Relaxed point defects in ZnMoO4 (P-1)

Each is one defect in a periodic cell, named by the atoms that it adds and removes. Nearby atoms may have rearranged, and its site needn't be the most stable one. Unless it was free, the lattice is the bulk crystal's, which may come from another functional.

O in place of one Mo atom (Mo11O49Zn12, charge +3, atomic moments summing to 0.9 μB), loosely relaxed in r2SCAN:
72
Lattice="-5.1471 -8.2396 -0.0003 -4.1528 1.6767 -9.1001 8.7619 -8.0463 -0.0199" pbc="T T T"
O -0.003 -7.36 -8.539
O -7.125 -7.302 -8.546
O -1.812 -2.026 -8.548
O 0.021 -10.228 -8.382
O -0.053 -4.275 -8.371
O -6.987 -4.382 -8.31
Zn -4.929 -4.178 -8.283
Zn 1.995 -4.072 -8.174
O -2.902 -4.557 -7.862
O -1.128 -12.749 -7.804
Mo -1.461 -3.5 -7.685
Mo 0.354 -11.73 -7.599
Mo -6.626 -6.806 -6.965
O -5.107 -5.859 -6.986
Mo 0.354 -6.77 -6.946
O 1.861 -5.776 -6.938
O -3.215 -10.877 -6.781
O -4.939 -2.818 -6.802
Zn 3.825 -6.118 -6.664
O -3.059 -8.015 -6.618
O 3.915 -8.021 -6.621
Zn -3.171 -6.091 -6.561
O 0.734 -13.969 -6.222
O -1.063 -5.886 -6.221
O -6.316 -8.235 -6.046
O 0.693 -8.143 -5.965
O 0.644 -11.317 -5.865
O -1.158 -3.162 -5.933
Mo -3.03 -9.517 -5.702
Mo 3.956 -9.537 -5.708
O -1.508 -9.61 -4.852
O -3.311 -1.577 -4.783
Zn -1.272 -1.527 -4.798
Zn 0.472 -9.699 -4.723
O -3.317 -5.137 -4.728
Zn -1.337 -4.796 -4.561
Zn 0.832 -12.827 -4.509
O 2.594 -9.607 -4.507
O -4.36 -9.505 -4.46
O 3.92 -5.537 -4.543
O 2.691 -13.079 -4.012
O 4.225 -6.614 -3.832
O 1.295 -4.117 -3.365
O 5.507 -6.491 -3.316
O -1.186 -6.37 -3.311
Mo -4.466 -5.153 -3.326
O -1.206 -3.337 -3.225
O 0.37 -11.481 -3.133
O -1.337 -0.46 -3.005
O 0.584 -8.609 -2.936
O 2.251 -4.68 -2.755
Zn 2.49 -8.902 -2.685
Zn -4.288 -8.607 -2.695
O -4.337 -6.692 -2.491
Mo -0.903 -7.749 -2.291
O 4.607 -11.877 -2.224
O -2.347 -8.82 -2.199
O 4.266 -8.499 -2.165
Mo 6.001 -8.158 -1.986
O 3.019 -3.928 -2.036
Mo -0.993 -2.867 -1.545
Mo 0.756 -11.227 -1.406
O 0.536 -1.96 -1.413
O 2.294 -10.268 -1.288
O 6.284 -9.901 -1.05
Zn 4.191 -10.596 -0.715
Zn -2.594 -10.394 -0.739
O -0.537 -7.137 -0.729
O 6.418 -7.126 -0.71
O 1.08 -12.727 -0.625
O -0.576 -10.394 -0.635
O -0.862 -4.263 -0.573

O in place of one Mo atom (Mo11O49Zn12, charge +1, atomic moments summing to 0.9 μB), loosely relaxed in r2SCAN:
72
Lattice="-5.1471 -8.2396 -0.0003 -4.1528 1.6767 -9.1001 8.7619 -8.0463 -0.0199" pbc="T T T"
O -6.99 -7.383 -8.57
O 0.016 -7.378 -8.451
O -1.816 -2.019 -8.477
O 0.077 -10.221 -8.439
O -0.011 -4.232 -8.412
O -6.967 -4.405 -8.347
Zn -4.908 -4.155 -8.289
Zn 2.035 -4.087 -8.217
O -1.102 -12.746 -7.784
O -2.873 -4.554 -7.844
Mo -1.42 -3.5 -7.673
Mo 0.385 -11.729 -7.634
Mo -6.543 -6.865 -6.982
O -5.055 -5.856 -7.002
Mo 0.38 -6.768 -6.873
O 1.854 -5.737 -6.902
O -3.202 -10.834 -6.844
O -4.925 -2.781 -6.808
O 3.82 -7.982 -6.692
O -2.988 -7.983 -6.537
Zn -3.129 -6.054 -6.502
Zn 3.822 -6.055 -6.485
O 0.803 -14.058 -6.269
O -1.025 -5.836 -6.18
O -6.19 -8.279 -6.044
O 0.697 -11.369 -5.902
O 0.705 -8.124 -5.852
O -1.085 -3.156 -5.934
Mo -2.981 -9.535 -5.697
Mo 3.953 -9.466 -5.747
O -1.445 -9.695 -4.883
O -3.282 -1.427 -4.882
Zn 0.538 -9.79 -4.683
O -3.304 -5.095 -4.715
Zn -1.251 -1.556 -4.746
Zn 0.705 -12.983 -4.484
O 2.636 -9.594 -4.496
O 3.908 -5.505 -4.548
Zn -1.231 -4.737 -4.465
O -4.283 -9.536 -4.437
O 2.639 -13.243 -4.094
O 4.089 -6.726 -3.825
O -1.205 -6.42 -3.365
Mo -4.521 -5.165 -3.373
O 5.439 -6.609 -3.257
O -1.542 -3.187 -3.294
O 0.532 -11.454 -3.2
O 0.573 -4.106 -2.964
O -1.257 -0.425 -3.007
O 0.625 -8.612 -2.917
Zn 2.548 -8.855 -2.683
Zn -4.289 -8.599 -2.663
O 1.842 -4.625 -2.705
O -4.292 -6.672 -2.493
O 4.417 -11.859 -2.293
Mo -0.876 -7.751 -2.3
O -2.317 -8.808 -2.228
O 2.738 -3.744 -2.225
O 4.339 -8.673 -2.099
Mo 6.03 -8.059 -2.069
Mo -0.933 -2.903 -1.624
Mo 0.818 -11.238 -1.444
O 0.502 -1.855 -1.356
O 2.294 -10.215 -1.231
O 6.376 -9.912 -1.115
Zn -2.628 -10.496 -0.817
Zn 4.315 -10.515 -0.762
O 1.171 -12.756 -0.693
O -0.575 -10.481 -0.706
O 6.488 -7.179 -0.688
O -0.521 -7.11 -0.742
O -0.934 -4.261 -0.567

O in place of one Mo atom (Mo11O49Zn12, charge -1, atomic moments summing to 2.5 μB), loosely relaxed in r2SCAN:
72
Lattice="-5.1471 -8.2396 -0.0003 -4.1528 1.6767 -9.1001 8.7619 -8.0463 -0.0199" pbc="T T T"
O -6.983 -4.108 -8.628
O -0.17 -10.206 -8.527
O -1.752 -2.088 -8.475
O -0.017 -7.383 -8.43
O 0.026 -4.263 -8.382
Zn 2.051 -4.038 -8.324
O -6.572 -7.516 -8.161
Zn -4.978 -4.19 -8.228
O -2.844 -4.575 -7.868
O -1.173 -12.587 -7.755
Mo 0.434 -11.609 -7.682
Mo -1.401 -3.556 -7.629
O -6.963 -8.096 -7.01
O 1.851 -5.729 -6.963
O -3.35 -10.746 -6.936
Mo 0.355 -6.717 -6.874
O -5.151 -5.571 -6.807
O -4.813 -2.635 -6.775
O -2.904 -7.937 -6.485
O 3.83 -7.829 -6.538
Zn -3.282 -6.049 -6.511
Zn 3.797 -5.9 -6.544
O 0.54 -13.494 -6.431
O -1.074 -5.79 -6.25
O 1.016 -10.934 -6.154
O -5.911 -8.372 -6.168
O -1.157 -3.157 -5.878
O 0.653 -8.012 -5.76
Mo -3.014 -9.526 -5.733
Mo 4.002 -9.355 -5.671
O -1.475 -9.859 -4.978
Zn -1.212 -1.529 -4.752
O -3.215 -1.297 -4.815
Zn 0.546 -9.746 -4.689
O -3.222 -5.109 -4.685
O 3.669 -5.07 -4.653
Zn 0.762 -13.092 -4.519
O -4.266 -9.533 -4.412
O 2.714 -9.449 -4.403
Zn -1.145 -4.84 -4.434
O 0.865 -4.983 -4.188
O 2.721 -13.009 -4.129
Mo -4.478 -5.175 -3.38
Mo 2.41 -5.096 -3.378
O 0.529 -11.496 -3.335
O 5.694 -6.469 -3.337
O -1.301 -6.518 -3.203
O -1.217 -3.364 -3.097
O 0.477 -8.786 -2.895
O -1.273 -0.654 -2.883
Zn -4.358 -8.691 -2.568
Zn 2.603 -8.573 -2.604
O -4.44 -6.749 -2.574
O 2.49 -6.646 -2.514
Mo 6.037 -7.803 -2.271
O 2.599 -3.766 -2.255
O 4.551 -11.938 -2.248
Mo -0.931 -7.874 -2.182
O 4.56 -8.812 -2.123
O -2.423 -8.88 -2.045
Mo 0.877 -11.173 -1.592
O 2.346 -10.142 -1.379
Mo -0.888 -3.009 -1.383
O 0.55 -1.91 -1.19
O 1.223 -12.676 -0.805
O -0.515 -10.473 -0.81
Zn 4.37 -10.485 -0.784
Zn -2.577 -10.533 -0.725
O 6.441 -7.18 -0.716
O 6.438 -10.387 -0.646
O -0.483 -7.293 -0.629
O -0.471 -4.486 -0.579

O in place of one Mo atom (Mo11O49Zn12, charge -3, atomic moments summing to 0.9 μB), loosely relaxed in r2SCAN:
72
Lattice="-5.1471 -8.2396 -0.0003 -4.1528 1.6767 -9.1001 8.7619 -8.0463 -0.0199" pbc="T T T"
O -7.105 -4.037 -8.799
O -1.768 -2.167 -8.453
O -0.231 -10.097 -8.351
O -0.098 -7.272 -8.418
Zn 1.986 -3.974 -8.446
O 0.021 -4.295 -8.294
Zn -5.098 -4.197 -8.249
O -1.316 -12.462 -7.998
O -6.863 -7.884 -7.905
O -2.821 -4.657 -7.818
Mo 0.354 -11.661 -7.722
Mo -1.42 -3.607 -7.553
O -5.619 -7.95 -7.472
O -3.457 -10.554 -7.062
O 1.83 -5.728 -6.905
O -4.723 -2.465 -6.879
Mo 0.34 -6.692 -6.836
O -5.23 -5.3 -6.708
O 0.477 -13.398 -6.644
O 3.814 -7.71 -6.583
Zn 3.824 -5.734 -6.52
O -2.893 -7.755 -6.407
Zn -3.505 -5.936 -6.4
O 1.153 -11.005 -6.195
O -5.458 -8.575 -6.223
O -1.015 -5.737 -6.123
Mo -3.154 -9.4 -5.793
O 0.632 -8.057 -5.795
O -1.217 -3.162 -5.805
Zn 2.009 -13.009 -5.656
Mo 4.052 -9.224 -5.736
O -1.593 -9.814 -5.109
O -3.142 -1.138 -4.893
Zn 0.449 -9.821 -4.811
Zn -1.208 -1.531 -4.72
O 3.459 -5.081 -4.649
O 2.775 -9.419 -4.472
O -3.234 -5.122 -4.505
O -4.28 -9.618 -4.346
Zn -1.173 -4.879 -4.314
O 2.739 -12.941 -3.868
O 0.769 -5.001 -3.909
O 0.433 -11.33 -3.401
O 5.56 -6.581 -3.331
Mo 2.398 -5.149 -3.274
Mo -4.44 -5.193 -3.163
O 0.448 -8.707 -2.965
O -1.391 -6.543 -3.049
O -1.331 -3.354 -3.025
O -1.264 -0.652 -2.878
Zn 2.603 -8.631 -2.663
Zn -4.399 -8.746 -2.538
O -4.458 -6.799 -2.433
O 2.547 -6.721 -2.439
Mo 5.964 -7.861 -2.291
O 2.716 -3.814 -2.166
O 4.54 -8.969 -2.129
Mo -0.961 -7.943 -2.116
O 4.636 -12.005 -2.005
O -2.486 -8.922 -2.032
Mo 0.762 -11.121 -1.696
O 2.302 -10.195 -1.44
Mo -0.942 -3.044 -1.319
O 0.532 -1.988 -1.147
O 0.962 -12.678 -0.955
O -0.576 -10.294 -0.875
Zn -2.6 -10.62 -0.74
Zn 4.285 -10.453 -0.659
O 6.31 -7.204 -0.731
O -0.508 -7.38 -0.552
O -0.512 -4.559 -0.585
O 6.44 -10.393 -0.528

Zn in place of one O atom (Mo12O47Zn13, charge +2), loosely relaxed in r2SCAN:
72
Lattice="-5.1471 -8.2396 -0.0003 -4.1528 1.6767 -9.1001 8.7619 -8.0463 -0.0199" pbc="T T T"
O 0.017 -10.131 -8.468
O -6.978 -7.365 -8.51
O -0.07 -7.297 -8.548
O -1.782 -2.053 -8.521
O 0.007 -4.241 -8.413
Zn 2.049 -4.115 -8.352
O -6.956 -4.276 -8.344
Zn -4.895 -4.161 -8.294
O -1.085 -12.669 -7.85
O -2.895 -4.555 -7.842
Mo 0.371 -11.615 -7.662
Mo -1.419 -3.529 -7.679
Mo 0.342 -6.724 -6.976
O 1.866 -5.778 -7.001
O -3.148 -10.84 -6.879
Mo -6.562 -6.857 -6.909
O -5.055 -5.883 -6.946
O -5.015 -2.714 -6.848
O 3.936 -7.907 -6.654
Zn 3.845 -5.983 -6.599
Zn -3.127 -6.047 -6.473
O -2.757 -7.993 -6.25
O -1.056 -5.797 -6.273
O 0.783 -14.003 -6.211
O -6.214 -8.263 -5.958
O 0.593 -8.127 -5.972
O -1.088 -3.131 -5.962
O 0.62 -11.255 -5.897
Mo 3.981 -9.43 -5.768
Mo -3.084 -9.61 -5.673
O -3.259 -1.517 -4.926
Zn 0.783 -9.658 -4.799
O -3.227 -5.054 -4.71
O 3.668 -5.126 -4.748
Zn -1.302 -1.625 -4.678
Zn 0.74 -12.983 -4.46
Zn -1.135 -4.789 -4.489
O -4.335 -9.676 -4.431
O 2.717 -9.414 -4.448
O 0.895 -4.993 -4.228
O 2.711 -12.944 -4.098
Zn -1.591 -10.569 -3.729
Mo 2.434 -5.14 -3.456
Mo -4.459 -5.122 -3.385
O 0.26 -11.383 -3.243
O -1.292 -6.406 -3.209
O 5.637 -6.325 -3.218
O -1.248 -3.285 -3.202
O 0.499 -8.667 -3.011
O -1.292 -0.527 -2.955
Zn -4.394 -8.617 -2.575
Zn 2.645 -8.557 -2.614
O -4.364 -6.71 -2.603
O 2.474 -6.622 -2.519
O 2.728 -3.654 -2.455
O -2.312 -8.985 -2.366
Mo -0.91 -7.793 -2.263
Mo 6.029 -7.725 -2.265
O 4.587 -11.916 -2.23
O 4.572 -8.782 -2.186
Mo 0.826 -11.116 -1.493
Mo -0.903 -2.974 -1.471
O 2.322 -10.134 -1.408
O 0.579 -1.917 -1.346
Zn 4.415 -10.43 -0.848
O 1.181 -12.614 -0.727
Zn -2.636 -10.524 -0.741
O -0.514 -10.36 -0.679
O 6.474 -10.294 -0.72
O -0.563 -7.29 -0.662
O 6.463 -7.188 -0.691
O -0.52 -4.467 -0.685

Zn in place of one O atom (Mo12O47Zn13, charge +4), loosely relaxed in r2SCAN:
72
Lattice="-5.1471 -8.2396 -0.0003 -4.1528 1.6767 -9.1001 8.7619 -8.0463 -0.0199" pbc="T T T"
O -6.951 -7.185 -8.685
Zn 2.055 -4.199 -8.563
O -1.665 -2.039 -8.626
O -0.018 -7.306 -8.54
O 0.029 -4.253 -8.523
O -0.123 -9.992 -8.274
Zn -4.664 -4.132 -8.288
Mo -1.253 -3.434 -7.69
O -1.287 -12.477 -7.604
O -2.788 -4.389 -7.617
O -3.355 -10.472 -7.261
Mo -6.502 -6.871 -7.06
O 1.878 -5.778 -7.08
O -5.216 -2.689 -7.057
Mo 0.404 -6.764 -6.961
O -5.192 -5.683 -6.997
Mo -0.464 -11.024 -6.941
O 3.859 -7.922 -6.772
Zn 3.849 -6.007 -6.644
O -3.227 -7.865 -6.462
O -5.828 -8.438 -6.378
Zn -3.061 -5.938 -6.409
O 0.842 -14.324 -6.204
O 1.014 -11.587 -6.219
Mo -4.116 -9.342 -6.21
O -0.971 -5.769 -6.223
O -0.601 -2.757 -6.113
O 0.741 -8.158 -5.971
Mo 3.897 -9.467 -5.941
O -1.139 -10.159 -5.427
O -3.255 -1.648 -5.275
O 3.839 -5.152 -4.804
Zn 0.781 -9.673 -4.659
O -3.096 -5.115 -4.615
Zn 0.886 -13.069 -4.509
O -3.902 -9.73 -4.469
O 2.762 -9.468 -4.515
Zn -1.58 -2.07 -4.518
Zn -0.98 -5.159 -4.327
O 1.054 -5.264 -4.244
O 2.833 -13.04 -4.127
Zn -2.138 -10.455 -3.843
Mo 2.614 -5.238 -3.494
O 0.543 -11.375 -3.393
O 5.771 -6.428 -3.286
Mo -4.384 -5.197 -3.323
O -1.128 -3.498 -3.257
O -1.209 -0.694 -3.139
O -1.21 -6.591 -3.021
O 0.671 -8.653 -2.881
Zn 2.802 -8.624 -2.652
Zn -4.356 -8.686 -2.633
O -4.332 -6.796 -2.571
O 2.776 -3.679 -2.575
O 2.777 -6.671 -2.51
O -2.266 -9.081 -2.378
Mo 6.17 -7.824 -2.349
O 4.726 -8.879 -2.248
O 4.635 -12.008 -2.144
Mo -0.789 -7.967 -2.085
Mo 0.932 -11.137 -1.623
Mo -0.81 -3.092 -1.501
O 2.45 -10.21 -1.441
O 0.633 -1.999 -1.391
O 1.163 -12.678 -0.891
Zn -2.529 -10.539 -0.854
O -0.438 -10.303 -0.855
Zn 4.465 -10.5 -0.791
O 6.559 -10.422 -0.785
O 6.667 -7.3 -0.779
O -0.41 -4.575 -0.716
O -0.47 -7.357 -0.505

Zn in place of one O atom (Mo12O47Zn13, charge -2, atomic moments summing to 1.8 μB), loosely relaxed in r2SCAN:
72
Lattice="-5.1471 -8.2396 -0.0003 -4.1528 1.6767 -9.1001 8.7619 -8.0463 -0.0199" pbc="T T T"
O 0.027 -10.176 -8.58
O -0.027 -7.311 -8.518
O -7.009 -7.435 -8.405
O -7.004 -4.364 -8.395
Zn -4.966 -4.211 -8.31
Zn 2.061 -4.07 -8.292
O -1.808 -1.972 -8.306
O 0.1 -4.381 -8.248
O -2.802 -4.621 -8.135
O -1.11 -12.657 -7.749
Mo 0.366 -11.62 -7.68
Mo -1.33 -3.508 -7.585
Mo 0.37 -6.705 -6.952
O -5.056 -5.829 -7.023
Mo -6.571 -6.813 -6.867
O 1.913 -5.786 -6.908
O -3.136 -10.803 -6.829
O -4.926 -2.779 -6.797
O 3.975 -7.921 -6.654
Zn -3.103 -6.003 -6.623
O -3.058 -7.961 -6.53
Zn 3.802 -5.973 -6.361
O -1.095 -5.856 -6.253
O 0.768 -13.965 -6.203
O 0.725 -11.169 -6.002
O 0.66 -8.097 -5.961
O -6.199 -8.167 -5.839
O -0.99 -3.214 -5.796
Mo -2.967 -9.503 -5.676
Mo 4.02 -9.444 -5.747
O -3.216 -1.5 -4.875
O -1.441 -9.599 -4.83
O -3.286 -5.071 -4.802
Zn -1.201 -1.621 -4.698
Zn 0.63 -9.715 -4.636
O 3.798 -5.199 -4.567
O 2.736 -9.381 -4.49
O -4.254 -9.585 -4.405
Zn -1.082 -4.879 -4.448
Zn 0.601 -13.054 -4.33
O 2.674 -13.097 -4.285
O 0.906 -5.136 -4.031
O -1.419 -6.601 -3.463
Mo -4.526 -5.168 -3.497
O 0.604 -11.402 -3.248
Mo 2.433 -5.231 -3.201
O 5.836 -6.465 -3.143
O -1.285 -3.402 -3.127
O 0.582 -8.644 -2.954
Zn 2.657 -7.902 -2.951
O -1.245 -0.711 -2.864
O -4.433 -6.733 -2.665
Zn -4.33 -8.69 -2.578
O 4.436 -11.902 -2.374
Mo -1.039 -7.92 -2.378
O 4.455 -8.661 -2.193
Mo 6.072 -7.865 -2.159
O -2.457 -9.026 -2.058
O 2.95 -3.964 -2.065
Mo 0.881 -11.089 -1.481
Mo -1.008 -2.924 -1.443
O 2.323 -10.105 -1.26
O 0.526 -2.011 -1.266
Zn 1.42 -6.438 -1.076
Zn 4.265 -10.392 -0.928
Zn -2.532 -10.656 -0.761
O 6.322 -10.14 -0.829
O -0.41 -7.166 -0.818
O 1.176 -12.616 -0.689
O -0.481 -10.304 -0.694
O 6.494 -7.253 -0.602
O -0.753 -4.379 -0.54

Zn in place of one O atom (Mo12O47Zn13, charge -4), loosely relaxed in r2SCAN:
72
Lattice="-5.1471 -8.2396 -0.0003 -4.1528 1.6767 -9.1001 8.7619 -8.0463 -0.0199" pbc="T T T"
O -6.887 -7.528 -8.562
O 0.012 -10.109 -8.479
O -0.083 -7.257 -8.447
O -6.942 -4.27 -8.353
O -1.98 -1.97 -8.393
O 0.057 -3.886 -8.295
Zn 2.091 -4.089 -8.248
Zn -4.898 -4.28 -8.116
O -1.016 -12.783 -7.917
O -2.805 -4.541 -7.834
Mo 0.346 -11.643 -7.695
Mo -1.444 -3.38 -7.534
Mo -5.814 -7.459 -7.199
O -4.569 -8.862 -7.022
O -2.787 -10.865 -6.899
O 3.19 -8.355 -6.936
O 1.813 -5.81 -6.921
Mo 0.27 -6.743 -6.825
O -4.896 -5.933 -6.783
Zn 3.815 -6.238 -6.632
O -2.202 -7.783 -6.511
O -4.844 -3.074 -6.5
Zn -2.964 -6.024 -6.444
O -0.928 -5.474 -6.225
Mo -2.985 -9.383 -5.959
O 0.628 -11.357 -5.949
Mo 3.663 -9.555 -5.757
Zn 5.973 -6.985 -5.818
O -1.29 -2.85 -5.806
O 0.561 -8.057 -5.718
O 5.207 -8.866 -5.178
Zn -1.13 -0.881 -5.118
Zn 0.292 -9.824 -4.656
O -1.634 -9.684 -4.735
O 3.635 -4.891 -4.668
Zn 0.711 -13.138 -4.555
O -4.275 -9.311 -4.553
O -3.152 -5.045 -4.648
O 2.434 -9.592 -4.399
Zn -1.117 -4.637 -4.422
O 0.861 -4.718 -4.219
O 2.785 -12.821 -4.104
Mo -4.437 -5.089 -3.36
Mo 2.395 -5.02 -3.431
O 0.477 -11.55 -3.246
O -1.24 -6.44 -3.238
O -1.398 -0.487 -3.059
O 5.521 -6.367 -3.001
O -1.342 -3.478 -2.889
O 0.408 -8.794 -2.816
Zn -4.425 -8.644 -2.748
Zn 2.514 -8.594 -2.686
O 2.384 -6.667 -2.727
O -4.483 -6.69 -2.586
O 4.597 -11.903 -2.162
O 4.435 -8.826 -2.178
Mo -0.986 -7.818 -2.21
O 2.612 -3.815 -2.161
O -2.482 -8.779 -2.119
Mo 5.953 -7.816 -2.139
Mo 0.836 -11.206 -1.531
O 2.28 -10.119 -1.343
Mo -0.992 -2.919 -1.272
O 0.477 -1.869 -1.345
Zn -2.669 -10.577 -0.873
O -0.592 -10.544 -0.771
Zn 4.276 -10.381 -0.789
O 1.28 -12.692 -0.747
O 6.355 -10.073 -0.736
O 6.43 -7.25 -0.564
O -0.562 -7.233 -0.626
O -0.659 -4.304 -0.265

Zn in place of one O atom (Mo12O47Zn13, charge +3, atomic moments summing to 0.9 μB), loosely relaxed in r2SCAN:
72
Lattice="-5.1471 -8.2396 -0.0003 -4.1528 1.6767 -9.1001 8.7619 -8.0463 -0.0199" pbc="T T T"
O -1.677 -2.128 -8.768
O 0.033 -4.329 -8.584
O -6.868 -7.397 -8.523
O 0.012 -7.328 -8.504
Zn 2.075 -4.17 -8.479
Zn -4.677 -4.136 -8.297
O -0.201 -9.993 -8.248
Mo -1.248 -3.482 -7.78
O -2.789 -4.424 -7.655
O -1.167 -12.571 -7.643
O -3.128 -10.738 -7.195
O 1.909 -5.801 -7.044
O -5.158 -5.702 -6.973
O -5.161 -2.72 -7.013
Mo -0.541 -11.05 -6.919
Mo -6.443 -6.924 -6.924
Mo 0.418 -6.76 -6.929
O 3.92 -7.96 -6.728
O -3.235 -7.888 -6.712
Zn 3.906 -6.046 -6.653
Mo -4.001 -9.427 -6.37
Zn -3.076 -5.978 -6.438
O -0.553 -2.737 -6.262
O 0.982 -11.527 -6.207
O -0.971 -5.76 -6.225
O 0.867 -14.328 -6.149
O -5.814 -8.385 -6.047
Mo 3.956 -9.501 -5.888
O 0.74 -8.147 -5.925
O -1.137 -10.161 -5.367
O -3.199 -1.697 -5.22
O 3.816 -5.145 -4.826
Zn 0.783 -9.704 -4.661
O -3.106 -5.166 -4.624
Zn -1.348 -1.846 -4.63
Zn 0.883 -13.061 -4.514
O -4.063 -9.704 -4.485
O 2.785 -9.479 -4.491
O 1.026 -5.207 -4.275
Zn -1.016 -5.092 -4.342
O 2.838 -13.073 -4.123
Zn -2.323 -10.39 -3.906
Mo 2.589 -5.204 -3.524
O 0.602 -11.387 -3.397
Mo -4.377 -5.204 -3.318
O -1.143 -3.403 -3.317
O 5.725 -6.367 -3.224
O -1.197 -6.572 -3.055
O -1.257 -0.615 -3.068
O 0.662 -8.653 -2.88
Zn -4.395 -8.668 -2.714
Zn 2.769 -8.594 -2.642
O 2.756 -3.634 -2.628
O -4.324 -6.777 -2.52
O 2.729 -6.632 -2.526
O -2.307 -9.04 -2.383
Mo 6.121 -7.77 -2.29
O 4.637 -11.991 -2.158
O 4.68 -8.827 -2.2
Mo -0.816 -7.956 -2.115
Mo 0.932 -11.125 -1.627
Mo -0.843 -3.065 -1.544
O 2.445 -10.188 -1.415
O 0.601 -1.985 -1.408
O 1.153 -12.656 -0.877
Zn -2.55 -10.515 -0.867
O -0.457 -10.292 -0.894
Zn 4.451 -10.499 -0.781
O 6.531 -10.405 -0.801
O -0.473 -4.565 -0.755
O 6.633 -7.262 -0.723
O -0.553 -7.348 -0.521

Zn in place of one O atom (Mo12O47Zn13, charge +1, atomic moments summing to 0.9 μB), loosely relaxed in r2SCAN:
72
Lattice="-5.1471 -8.2396 -0.0003 -4.1528 1.6767 -9.1001 8.7619 -8.0463 -0.0199" pbc="T T T"
O 0.011 -10.141 -8.458
O -6.98 -7.332 -8.53
O -0.089 -7.304 -8.544
O -1.776 -2.044 -8.517
O -6.944 -4.264 -8.358
O -0.005 -4.255 -8.425
Zn -4.885 -4.142 -8.292
Zn 2.053 -4.116 -8.342
O -1.05 -12.708 -7.878
O -2.894 -4.549 -7.835
Mo 0.377 -11.628 -7.658
Mo -1.416 -3.525 -7.679
Mo 0.334 -6.726 -6.974
O 1.874 -5.808 -7.011
O -3.093 -10.973 -6.887
Mo -6.574 -6.814 -6.927
O -5.078 -5.826 -6.938
O -4.984 -2.706 -6.832
O 3.972 -7.909 -6.611
Zn 3.841 -5.985 -6.592
Zn -3.141 -6.041 -6.47
O -2.867 -7.932 -6.318
O -1.042 -5.779 -6.266
O 0.769 -13.969 -6.221
O -6.255 -8.219 -5.978
O 0.594 -8.122 -5.965
O -1.089 -3.133 -5.965
O 0.654 -11.27 -5.899
Mo -3.053 -9.619 -5.788
Mo 4.008 -9.438 -5.733
O -3.224 -1.536 -4.902
Zn 0.711 -9.661 -4.795
O 3.669 -5.135 -4.742
O -3.229 -5.043 -4.7
Zn -1.2 -1.591 -4.7
Zn 0.734 -12.978 -4.452
O 2.7 -9.429 -4.454
Zn -1.137 -4.784 -4.48
O -4.343 -9.623 -4.417
O 0.889 -5.02 -4.219
O 2.71 -12.956 -4.09
Zn -1.663 -10.539 -3.787
Mo 2.433 -5.135 -3.45
Mo -4.459 -5.139 -3.376
O 0.254 -11.399 -3.227
O -1.301 -6.395 -3.189
O 5.64 -6.337 -3.23
O -1.24 -3.29 -3.186
O 0.506 -8.657 -2.998
O -1.313 -0.538 -2.922
Zn -4.35 -8.66 -2.693
Zn 2.63 -8.565 -2.623
O -4.369 -6.729 -2.608
O 2.489 -6.62 -2.512
O 2.713 -3.658 -2.446
O -2.292 -8.974 -2.312
Mo 6.016 -7.732 -2.258
O 4.583 -11.938 -2.209
O 4.556 -8.791 -2.185
Mo -0.904 -7.785 -2.247
Mo 0.824 -11.131 -1.493
Mo -0.899 -2.955 -1.463
O 2.32 -10.142 -1.414
O 0.574 -1.902 -1.333
Zn 4.406 -10.437 -0.841
O 1.195 -12.635 -0.747
Zn -2.631 -10.51 -0.743
O -0.514 -10.388 -0.658
O 6.464 -10.29 -0.708
O 6.438 -7.186 -0.681
O -0.51 -4.448 -0.672
O -0.537 -7.283 -0.647

Zn in place of one O atom (Mo12O47Zn13, charge -1, atomic moments summing to 0.9 μB), loosely relaxed in r2SCAN:
72
Lattice="-5.1471 -8.2396 -0.0003 -4.1528 1.6767 -9.1001 8.7619 -8.0463 -0.0199" pbc="T T T"
O 0.013 -10.188 -8.603
O -0.02 -7.319 -8.495
O -7.003 -7.443 -8.444
O -7 -4.378 -8.416
O -1.663 -1.998 -8.376
O 0.091 -4.243 -8.32
Zn 2.101 -4.06 -8.3
Zn -5.009 -4.142 -8.221
O -2.832 -4.556 -8.05
O -1.104 -12.684 -7.763
Mo 0.363 -11.632 -7.708
Mo -1.339 -3.519 -7.58
O -5.053 -5.828 -7.03
Mo -6.567 -6.826 -6.896
Mo 0.367 -6.74 -6.918
O 1.883 -5.787 -6.917
O -3.143 -10.853 -6.801
O -4.902 -2.769 -6.74
O 3.966 -7.916 -6.638
Zn -3.127 -6.053 -6.574
O -3.017 -7.992 -6.526
Zn 3.809 -5.972 -6.396
O -1.085 -5.802 -6.278
O 0.775 -13.991 -6.206
O 0.747 -11.181 -6.041
O -6.19 -8.181 -5.877
O 0.638 -8.121 -5.91
O -1.092 -3.188 -5.823
Mo -2.964 -9.54 -5.665
Mo 4.015 -9.42 -5.705
O -1.438 -9.669 -4.83
O -3.246 -5.136 -4.761
O -3.23 -1.45 -4.816
Zn 0.63 -9.773 -4.661
Zn -1.218 -1.586 -4.681
O 3.785 -5.198 -4.586
O 2.709 -9.365 -4.469
O -4.27 -9.592 -4.413
Zn -1.125 -4.916 -4.43
Zn 0.634 -13.105 -4.338
O 2.694 -13.15 -4.295
O 0.892 -5.099 -4.084
Mo -4.521 -5.193 -3.474
O 0.629 -11.433 -3.278
O -1.366 -6.61 -3.321
Mo 2.412 -5.198 -3.261
O -1.269 -3.411 -3.153
O 5.805 -6.476 -3.124
O 0.547 -8.682 -2.953
Zn 2.726 -7.865 -2.977
O -1.25 -0.707 -2.85
Zn -4.36 -8.681 -2.587
O -4.439 -6.731 -2.597
O 4.421 -11.9 -2.388
Mo -0.958 -7.941 -2.275
O 4.443 -8.671 -2.154
O 2.923 -3.892 -2.166
O -2.447 -8.942 -2.128
Mo 6.065 -7.871 -2.137
Mo 0.865 -11.092 -1.507
Mo -0.984 -2.941 -1.46
O 2.31 -10.13 -1.263
O 0.559 -2.015 -1.293
Zn 1.382 -6.277 -1.069
Zn 4.272 -10.4 -0.926
Zn -2.544 -10.614 -0.814
O -0.513 -10.236 -0.794
O 6.337 -10.166 -0.845
O 1.126 -12.609 -0.683
O -0.421 -7.197 -0.735
O 6.482 -7.256 -0.579
O -0.704 -4.411 -0.551
